Relaxed structures: In0.3125Ga0.6875As/Al0.125Ga0.875As0.9375Sb0.0625 on GaAs(001)

Each layer is strained to the substrate's lattice, and an alloy is one quasirandom cell.

A superlattice of the two layers (Al3As47Ga36In9Sb), relaxed in r2SCAN:
96
Lattice="7.9917 0 0 0 7.9917 0 0 0 34.8916" pbc="T T T"
In 0.04 0.001 0.786
In 0.032 3.993 0.79
Ga 3.957 4.019 0.773
In 3.959 7.983 0.771
As 5.894 4.078 2.244
As 5.992 7.91 2.338
As 2.089 3.991 2.375
As 2.004 0.015 2.468
In 5.977 2.023 3.809
Ga 2.01 5.98 3.819
Ga 5.977 5.974 3.763
Ga 2.02 2.021 3.851
As 4.02 5.99 5.221
As 7.964 5.975 5.201
As 0.08 2.009 5.327
As 3.919 2 5.357
Ga 4.002 4.035 6.684
Ga 7.984 4.03 6.682
Ga 4.001 7.951 6.682
Ga 7.983 7.952 6.68
As 1.999 4.098 8.046
As 5.977 0 8.133
As 5.991 4 8.114
As 2.008 7.889 8.064
Ga 2.016 5.98 9.546
In 2.02 2.009 9.562
Ga 5.97 2.015 9.561
Ga 5.978 5.982 9.552
As 0.015 5.993 10.904
As 7.893 1.991 11.021
As 3.982 5.913 10.992
As 4.09 2.095 11.118
In 0.01 4.033 12.584
Ga 3.998 4.046 12.581
In 0.011 7.947 12.591
In 3.995 7.958 12.589
As 2.094 4 14.139
As 5.904 4.119 14.084
As 2.004 0.006 14.243
As 5.998 7.874 14.191
Ga 2.024 2.026 15.612
In 5.98 2.029 15.599
Ga 2.016 5.974 15.605
Ga 5.977 5.968 15.651
As 0.014 5.965 17.03
As 0.095 2.021 17.097
As 3.91 2.003 17.134
As 3.984 5.986 17.064
Ga 0.024 4.009 18.5
Ga 3.975 4.009 18.503
Ga 0.026 7.975 18.454
Ga 3.978 7.975 18.49
As 6.003 0.003 19.865
As 2.002 4.01 19.931
As 5.993 3.989 19.883
As 1.995 7.974 19.911
Ga 1.998 1.993 21.315
Al 5.997 1.993 21.299
Ga 2.006 5.995 21.333
Ga 5.988 5.994 21.281
As 4.002 1.993 22.725
As 7.987 1.994 22.722
As 4.008 5.995 22.732
As 7.98 5.996 22.69
Ga 3.998 3.992 24.146
Ga 7.989 4.018 24.106
Ga 3.998 7.991 24.15
Al 7.99 7.97 24.108
As 1.976 4.015 25.537
As 6.016 4.012 25.541
As 1.976 7.965 25.532
As 6.016 7.968 25.536
Ga 1.905 1.992 26.904
Ga 6.086 1.992 26.903
Ga 1.991 5.994 26.993
Ga 6 5.994 26.992
Sb 3.998 1.997 28.396
As 7.988 1.987 28.411
As 3.996 5.995 28.404
As 7.99 6.003 28.42
Ga 7.986 3.997 29.819
Ga 4 4.083 29.892
Ga 4 7.904 29.9
Ga 7.986 7.99 29.862
As 1.982 4.007 31.248
As 6.007 4.01 31.272
As 2.003 7.982 31.288
As 5.985 7.978 31.312
Ga 2.02 2.018 32.677
Al 5.968 2.018 32.696
Ga 1.99 5.976 32.676
Ga 5.995 5.976 32.72
As 0.004 1.999 34.038
As 3.987 2.097 34.141
As 3.966 5.908 34.112
As 0.022 5.991 34.065
